Relaxed surfaces of Cs2NaPd2NiRhTe6 (C2/m)

Miller indices refer to the conventional cell with roughly a = 13.8 Å, b = 7.9 Å, c = 8.5 Å, beta = 123.3°. A slab's termination, or an adsorbate's site, needn't be the most stable one. Unless it was free, the lattice is the bulk crystal's, which may come from another functional.

A (001) slab (8 Cs, 4 Na, 4 Ni, 8 Pd, 4 Rh and 24 Te atoms), relaxed in r2SCAN+rVV10:
52
Lattice="7.9538 0 0 -0.2538 13.6267 0 0 0 30.5946" pbc="T T F"
Na 3.729 11.37 8.516
Cs 3.898 2.424 9.222
Cs 7.778 8.942 9.242
Te 1.714 12.53 10.336
Te 5.858 5.661 10.427
Te 3.894 9.108 10.444
Te 5.742 12.405 10.438
Te 0.009 2.368 10.479
Te 1.838 5.579 10.492
Rh 0.003 0.02 11.737
Pd 1.829 10.242 11.685
Ni 5.775 10.222 11.709
Pd 3.724 13.599 11.689
Ni 1.901 3.413 11.761
Pd 5.911 3.407 11.783
Rh 3.848 6.789 11.769
Pd 7.822 6.788 11.786
Te 2.022 1.222 12.982
Te 3.811 4.456 13.02
Te 5.852 8.065 13.022
Te 7.696 11.253 12.979
Te 5.927 1.104 13.067
Te 1.839 7.989 13.072
Cs 3.775 11.351 14.446
Cs -0.065 4.528 14.461
Na 3.968 2.254 15.304
Na -0.139 9.066 15.291
Cs 3.894 6.792 16.134
Cs -0.2 13.596 16.148
Te 1.99 3.331 17.523
Te 5.856 10.216 17.527
Te 4.087 0.067 17.615
Te 5.93 3.255 17.572
Te 0.017 6.864 17.575
Te 1.807 10.098 17.613
Rh -0.019 4.531 18.825
Pd 3.96 4.532 18.809
Ni 1.928 7.907 18.834
Pd 5.872 7.913 18.811
Pd 2 1.078 18.91
Ni 6.007 1.098 18.886
Pd -0.149 11.347 18.906
Rh 3.826 11.3 18.858
Te 1.991 5.741 20.103
Te 3.82 8.951 20.115
Te 7.889 2.212 20.151
Te 5.925 5.658 20.168
Te 5.787 12.542 20.156
Te 1.861 12.417 20.259
Cs 4.005 2.378 21.352
Cs -0.07 8.896 21.373
Na -0.154 13.577 22.079

A (001) slab (4 Cs, 2 Na, 2 Ni, 4 Pd, 2 Rh and 12 Te atoms), relaxed in r2SCAN+rVV10 with the first 7 atoms held:
26
Lattice="7.8259 0 0 -3.9129 6.9248 0 0 0 29.7314" pbc="T T F"
Te 2.065 1.14 13.006
Te 5.761 1.14 13.006
Te 3.913 4.612 13.08
Cs 0 4.634 14.434
Na 3.913 2.345 15.297
Cs 0 0.055 16.16
Te 3.913 0.077 17.515
Na 0 4.568 8.532
Cs 3.913 2.286 9.31
Te 0 2.265 10.367
Te -1.879 5.815 10.46
Te 1.879 5.815 10.46
Pd -1.936 3.475 11.727
Pd 1.936 3.475 11.727
Ni 0 6.922 11.724
Rh 3.913 6.922 11.742
Te 2.065 3.54 17.555
Te 5.761 3.54 17.555
Pd 1.932 1.213 18.815
Pd 5.894 1.213 18.815
Rh 0 4.679 18.792
Ni 3.913 4.7 18.796
Te -2.064 5.815 20.071
Te 2.064 5.815 20.071
Te 0 2.384 20.164
Cs 3.913 2.384 21.41
